Relaxed surfaces of BiNa (P4/mmm)

Miller indices refer to the conventional cell with roughly a = 3.4 Å, c = 4.8 Å. A slab's termination, or an adsorbate's site, needn't be the most stable one. Unless it was free, the lattice is the bulk crystal's, which may come from another functional.

A (110) slab (7 Bi and 7 Na atoms), relaxed in r2SCAN+rVV10:
14
Lattice="4.7906 0 0 0 4.8327 0 0 0 29.1917" pbc="T T F"
Na 0 2.416 7.092
Bi 2.395 0 7.467
Bi 0 0 9.601
Na 2.395 2.416 9.767
Bi 2.395 0 12.236
Na 0 2.416 12.158
Bi 0 0 14.596
Na 2.395 2.416 14.596
Bi 2.395 0 16.955
Na 0 2.416 17.033
Na 2.395 2.416 19.424
Bi 0 0 19.59
Bi 2.395 0 21.725
Na 0 2.416 22.099

A (101) slab (6 Bi and 6 Na atoms), relaxed in r2SCAN+rVV10:
12
Lattice="3.3874 0 0 0 5.9017 0 0 0 28.6894" pbc="T T F"
Na 1.694 2.982 7.278
Bi 0 5.89 7.379
Na 1.694 1.132 10.141
Bi 0 4.099 10.062
Na 1.694 4.965 12.93
Bi 0 2.006 12.973
Bi 0 0.075 15.716
Na 1.694 3.018 15.759
Na 1.694 0.95 18.548
Bi 0 3.884 18.627
Bi 0 2.093 21.31
Na 1.694 5.002 21.411

A (211) slab (11 Bi and 11 Na atoms), relaxed in r2SCAN+rVV10:
22
Lattice="5.9017 0 0 -2.013 6.5002 0 0 0 29.2755" pbc="T T F"
Na -0.84 3.494 7.416
Bi 5.701 0.124 7.599
Na 2.789 0.905 8.591
Bi 2.008 4.265 8.901
Bi -0.069 1.678 10.238
Na -0.963 4.995 10.347
Na 2.922 2.625 11.709
Bi 1.939 5.9 11.705
Na 0.979 0.321 13.189
Bi -0.027 3.576 13.311
Bi 3.957 1.163 14.638
Na 2.951 4.413 14.638
Bi 0.027 5.251 15.965
Na 1.034 2.005 16.087
Bi 3.962 2.927 17.57
Na 2.98 6.202 17.567
Na 0.963 3.831 18.929
Bi 2.082 0.648 19.037
Bi 3.894 4.561 20.375
Na 5.125 1.422 20.685
Bi 2.214 2.202 21.676
Na 0.84 5.332 21.86

A (210) slab (20 Bi and 20 Na atoms), relaxed in r2SCAN+rVV10:
40
Lattice="7.5745 0 0 0 9.6654 0 0 0 29.9691" pbc="T T F"
Bi 0.028 0 7.657
Na 2.47 2.284 8.081
Na 2.47 7.381 8.081
Bi 4.749 0 8.923
Bi 4.381 4.833 9.09
Na 6.743 2.605 9.363
Na 6.743 7.06 9.363
Bi 1.512 4.833 10.231
Bi 1.394 0 10.415
Na 3.745 2.322 11.207
Na 3.745 7.344 11.207
Bi 6.14 0 11.876
Bi 5.845 4.833 11.865
Na 0.711 2.539 12.612
Na 0.711 7.126 12.612
Bi 3.05 4.833 13.476
Bi 3.039 0 13.64
Na 5.341 2.388 14.236
Na 5.341 7.277 14.236
Bi 0.07 0 14.868
Bi 7.504 4.833 15.102
Na 2.233 2.444 15.734
Na 2.233 7.221 15.734
Bi 4.535 4.833 16.329
Bi 4.524 0 16.494
Na 6.864 2.294 17.357
Na 6.864 7.372 17.357
Bi 1.729 0 18.104
Bi 1.435 4.833 18.093
Na 3.829 2.511 18.763
Na 3.829 7.155 18.763
Bi 6.181 4.833 19.554
Bi 6.062 0 19.738
Na 0.831 2.228 20.606
Na 0.831 7.438 20.606
Bi 3.194 0 20.879
Bi 2.825 4.833 21.046
Na 5.105 2.548 21.888
Na 5.105 7.117 21.888
Bi 7.547 4.833 22.312

A (201) slab (20 Bi and 20 Na atoms), relaxed in r2SCAN+rVV10:
40
Lattice="6.7749 0 0 0 10.2418 0 0 0 30.804" pbc="T T F"
Na 1.694 1.471 7.748
Bi 0.152 8.792 8.317
Bi 3.236 8.792 8.317
Na 5.081 6.142 8.927
Na 1.694 6.007 9.011
Bi 3.485 3.351 9.826
Bi 6.678 3.351 9.826
Na 5.081 0.559 10.207
Na 1.694 0.53 10.738
Bi 3.42 7.986 11.344
Bi 6.742 7.986 11.344
Na 1.694 5.175 12.231
Na 5.081 5.175 12.205
Bi 3.42 2.324 12.927
Bi 6.742 2.324 12.927
Na 5.081 9.74 13.717
Na 1.694 9.605 13.843
Bi 3.48 6.85 14.689
Bi 6.682 6.85 14.689
Na 5.081 4.006 15.412
Na 1.694 4.074 15.392
Bi 0.093 1.231 16.115
Bi 3.295 1.231 16.115
Na 5.081 8.717 16.961
Na 1.694 8.582 17.087
Bi 0.033 5.756 17.877
Bi 3.355 5.756 17.877
Na 1.694 2.906 18.599
Na 5.081 2.905 18.573
Bi 0.033 0.094 19.46
Bi 3.354 0.094 19.46
Na 5.081 7.55 20.066
Na 1.694 7.521 20.597
Bi 0.097 4.729 20.977
Bi 3.29 4.729 20.977
Na 5.081 2.073 21.792
Na 1.694 1.938 21.877
Bi 3.539 9.53 22.487
Bi 6.623 9.53 22.487
Na 5.081 6.61 23.056

A (111) slab (14 Bi and 14 Na atoms), relaxed in r2SCAN+rVV10:
28
Lattice="5.9017 0 0 2.013 8.7565 0 0 0 29.8429" pbc="T T F"
Bi 5.797 0.025 7.592
Na 4.936 7.59 8.215
Na 1.442 3.047 8.362
Bi 2.021 6.247 9.356
Bi 4.197 1.717 9.517
Na 4.942 4.832 10.456
Na 1.141 0.457 10.621
Bi 6.044 7.889 11.621
Bi 1.949 3.509 11.855
Na 3.077 6.595 12.738
Na 4.993 2.2 12.793
Bi 2.104 0.915 13.721
Bi 6.024 5.266 13.708
Na 3.02 3.962 14.921
Na 6.977 8.34 14.921
Bi 5.917 2.657 16.135
Bi 3.935 7.009 16.122
Na 6.948 5.723 17.05
Na 2.962 1.329 17.105
Bi 4.09 4.415 17.988
Bi 5.897 0.035 18.222
Na 4.898 7.467 19.222
Na 1.097 3.091 19.387
Bi 1.842 6.206 20.326
Bi 4.018 1.677 20.487
Na 4.597 4.877 21.481
Na 1.103 0.334 21.628
Bi 6.143 7.898 22.251
